Relaxed structures: I-42m Cu2WS4(001) on F-43m ZnSe(110)

3 cells of Cu2WS4(001) on 4 of ZnSe(110), with [1-10] along [1-10]; the film is strained by +4.6% and −1.4% in the plane and −1.6% along its normal. The learned potential PET-MAD placed the film on the substrate, for up to three pairs of terminations. DFT then relaxed up to 6 Å on each side of the interface, with the rest of the substrate held and the rest of the film rigid, and the same atoms of each slab alone.

The interface (24 Cu, 48 S, 40 Se, 12 W and 40 Zn atoms), relaxed in r2SCAN+rVV10:
164
Lattice="-7.9828 0 0 -3.9914 -11.2894 0 0 0 51.84" pbc="T T F"
Se -7.986 -6.933 6.77
Se -3.995 -6.933 6.77
Se -7.986 -1.288 6.77
Se -3.995 -1.288 6.77
Zn -9.983 -8.054 7.402
Zn -5.992 -8.054 7.402
Zn -5.992 -2.409 7.402
Zn -2 -2.409 7.402
Zn -7.982 -5.657 8.838
Zn -3.991 -5.657 8.838
Zn -7.982 -0.012 8.838
Zn -3.991 -0.012 8.838
Se -9.979 -9.882 8.94
Se -5.988 -9.882 8.94
Se -5.988 -4.237 8.94
Se -1.996 -4.237 8.94
Zn -9.977 -8.457 10.938
Zn -5.986 -8.457 10.938
Se -7.982 -7.038 10.895
Se -3.991 -7.038 10.895
Zn -5.986 -2.812 10.938
Zn -1.994 -2.812 10.938
Se -7.982 -1.393 10.895
Se -3.991 -1.393 10.895
Se -9.979 -9.878 12.908
Se -5.987 -9.878 12.908
Zn -7.983 -5.645 12.908
Zn -3.991 -5.645 12.908
Se -5.987 -4.234 12.908
Se -1.996 -4.234 12.908
Zn -3.991 0 12.908
Zn 0 0 12.908
Zn -9.979 -8.467 14.903
Zn -5.987 -8.467 14.903
Se -7.983 -7.056 14.903
Se -3.991 -7.056 14.903
Zn -5.987 -2.822 14.903
Zn -1.996 -2.822 14.903
Se -7.983 -1.411 14.903
Se -3.991 -1.411 14.903
Se -9.979 -9.878 16.899
Se -5.987 -9.878 16.899
Zn -7.983 -5.645 16.899
Zn -3.991 -5.645 16.899
Se -5.987 -4.234 16.899
Se -1.996 -4.234 16.899
Zn -3.991 0 16.899
Zn 0 0 16.899
Zn -9.979 -8.467 18.895
Zn -5.987 -8.467 18.895
Se -7.983 -7.056 18.895
Se -3.991 -7.056 18.895
Zn -5.987 -2.822 18.895
Zn -1.996 -2.822 18.895
Se -7.983 -1.411 18.895
Se -3.991 -1.411 18.895
Se -9.979 -9.881 20.891
Se -5.985 -9.881 20.891
Zn -7.982 -5.619 20.853
Zn -3.99 -5.624 20.858
Se -5.987 -4.207 20.903
Se -1.994 -4.207 20.903
Zn -7.982 -0.009 20.895
Zn -3.99 0 20.879
Se -7.981 -7.076 22.817
Se -3.989 -7.093 22.822
Zn -9.967 -8.5 22.927
Zn -5.994 -8.5 22.927
Zn -6 -2.821 22.95
Zn -1.979 -2.821 22.95
Se -7.981 -1.382 22.934
Se -3.989 -1.424 22.881
Zn -7.98 -5.301 24.399
Zn -3.989 -5.277 24.351
Zn -7.98 -10.96 24.51
Zn -3.989 -10.909 24.602
Se -9.945 -9.72 25.001
Se -6.015 -9.72 25.002
Se -5.982 -4.152 24.977
Se -1.995 -4.152 24.977
S -3.988 -7.876 27.443
S -7.979 -7.659 27.434
S -3.988 -0.512 27.413
S -7.979 -0.33 27.412
S -3.988 -4.156 27.773
S -7.979 -4.039 27.778
Cu -5.989 -0.355 28.64
Cu -1.987 -0.355 28.64
W -3.988 -9.739 28.667
Cu -9.981 -7.833 28.671
Cu -5.977 -7.833 28.671
W -7.979 -5.959 28.887
W -3.988 -2.232 28.86
Cu -5.981 -4.097 28.987
Cu -1.994 -4.096 28.988
S -10.137 -9.75 29.939
S -5.821 -9.75 29.939
S -9.824 -6.065 30.15
S -6.134 -6.065 30.15
S -5.826 -2.117 30.128
S -2.15 -2.117 30.129
S -7.979 -7.913 32.542
S -3.99 -7.802 32.536
S -3.987 -4.15 32.542
S -7.981 -4.039 32.536
S -7.979 -0.387 32.542
S -3.99 -0.276 32.536
W -7.982 -9.741 33.814
Cu -9.977 -7.861 33.762
Cu -5.984 -7.862 33.765
W -3.99 -5.978 33.814
Cu -5.986 -4.098 33.762
Cu -1.993 -4.098 33.765
W -7.982 -2.215 33.814
Cu -5.984 -0.335 33.765
Cu -1.995 -0.335 33.762
S -9.827 -9.742 35.073
S -6.137 -9.743 35.077
S -5.836 -5.979 35.073
S -2.145 -5.98 35.077
S -6.137 -2.217 35.077
S -1.844 -2.216 35.073
S -3.987 -7.913 37.514
S -7.981 -7.802 37.508
S -7.979 -4.15 37.514
S -3.99 -4.039 37.508
S -3.987 -0.387 37.514
S -7.981 -0.276 37.508
Cu -9.976 -7.862 38.737
Cu -5.986 -7.861 38.734
Cu -5.984 -4.098 38.737
Cu -1.994 -4.098 38.734
Cu -5.986 -0.335 38.734
Cu -1.993 -0.335 38.737
W -3.99 -9.741 38.786
W -7.982 -5.978 38.786
W -3.99 -2.215 38.786
S -10.128 -9.743 40.048
S -5.836 -9.742 40.045
S -9.827 -5.979 40.045
S -6.137 -5.98 40.048
S -5.836 -2.216 40.045
S -2.145 -2.217 40.048
S -7.983 -7.912 42.544
S -3.991 -7.812 42.542
S -3.991 -4.149 42.544
S -7.983 -4.049 42.542
S -7.983 -0.386 42.544
S -3.991 -0.286 42.542
W -7.983 -9.744 43.818
Cu -9.977 -7.86 43.762
Cu -5.984 -7.865 43.761
W -3.991 -5.981 43.818
Cu -5.985 -4.097 43.762
Cu -1.993 -4.102 43.761
W -7.983 -2.218 43.818
Cu -5.984 -0.339 43.761
Cu -1.994 -0.334 43.762
S -9.817 -9.745 45.089
S -6.153 -9.746 45.096
S -5.826 -5.982 45.089
S -2.162 -5.983 45.096
S -6.153 -2.219 45.096
S -1.834 -2.219 45.089

The strained slab of I-42m Cu2WS4(001) alone (24 Cu, 48 S and 12 W atoms), relaxed in r2SCAN+rVV10:
84
Lattice="-7.9828 0 0 -3.9914 -11.2894 0 0 0 30.72" pbc="T T F"
S -3.991 -7.903 6.567
S -7.981 -7.816 6.564
S -7.983 -4.14 6.567
S -3.99 -4.053 6.564
S -3.991 -0.377 6.567
S -7.981 -0.29 6.564
W -3.99 -9.741 7.828
Cu -9.973 -7.864 7.803
Cu -5.984 -7.856 7.805
W -7.982 -5.978 7.828
Cu -5.981 -4.101 7.803
Cu -1.993 -4.092 7.805
W -3.99 -2.215 7.828
Cu -5.985 -0.329 7.805
Cu -1.99 -0.338 7.803
S -10.145 -9.743 9.116
S -5.822 -9.742 9.111
S -9.813 -5.979 9.111
S -6.153 -5.98 9.116
S -5.822 -2.216 9.111
S -2.162 -2.217 9.116
S -7.979 -7.912 11.603
S -3.991 -7.801 11.597
S -3.988 -4.149 11.603
S -7.982 -4.038 11.597
S -7.979 -0.386 11.603
S -3.991 -0.275 11.597
Cu -9.978 -7.86 12.823
Cu -5.985 -7.86 12.825
Cu -5.987 -4.096 12.823
Cu -1.993 -4.097 12.825
Cu -5.985 -0.334 12.825
Cu -1.995 -0.333 12.823
W -7.982 -9.74 12.874
W -3.991 -5.977 12.874
W -7.982 -2.214 12.874
S -9.828 -9.741 14.134
S -6.137 -9.742 14.137
S -5.837 -5.978 14.134
S -2.146 -5.979 14.137
S -6.137 -2.216 14.137
S -1.845 -2.215 14.134
S -3.988 -7.912 16.575
S -7.982 -7.801 16.568
S -7.979 -4.149 16.575
S -3.991 -4.038 16.568
S -3.988 -0.386 16.575
S -7.982 -0.275 16.568
W -3.991 -9.74 17.846
Cu -9.976 -7.86 17.797
Cu -5.987 -7.86 17.794
W -7.982 -5.977 17.846
Cu -5.985 -4.097 17.797
Cu -1.995 -4.096 17.794
W -3.991 -2.214 17.846
Cu -5.987 -0.333 17.794
Cu -1.993 -0.334 17.797
S -10.129 -9.742 19.109
S -5.837 -9.741 19.106
S -9.828 -5.978 19.106
S -6.137 -5.979 19.109
S -5.837 -2.215 19.106
S -2.146 -2.216 19.109
S -7.984 -7.911 21.605
S -3.992 -7.811 21.603
S -3.992 -4.148 21.605
S -7.984 -4.048 21.603
S -7.984 -0.385 21.605
S -3.992 -0.285 21.603
Cu -9.977 -7.859 22.823
Cu -5.985 -7.864 22.822
Cu -5.986 -4.096 22.823
Cu -1.994 -4.101 22.822
Cu -5.985 -0.337 22.822
Cu -1.995 -0.333 22.823
W -7.984 -9.743 22.879
W -3.992 -5.98 22.879
W -7.984 -2.217 22.879
S -9.818 -9.744 24.15
S -5.826 -5.981 24.15
S -1.835 -2.218 24.15
S -6.154 -9.745 24.156
S -2.163 -5.981 24.156
S -6.154 -2.218 24.156
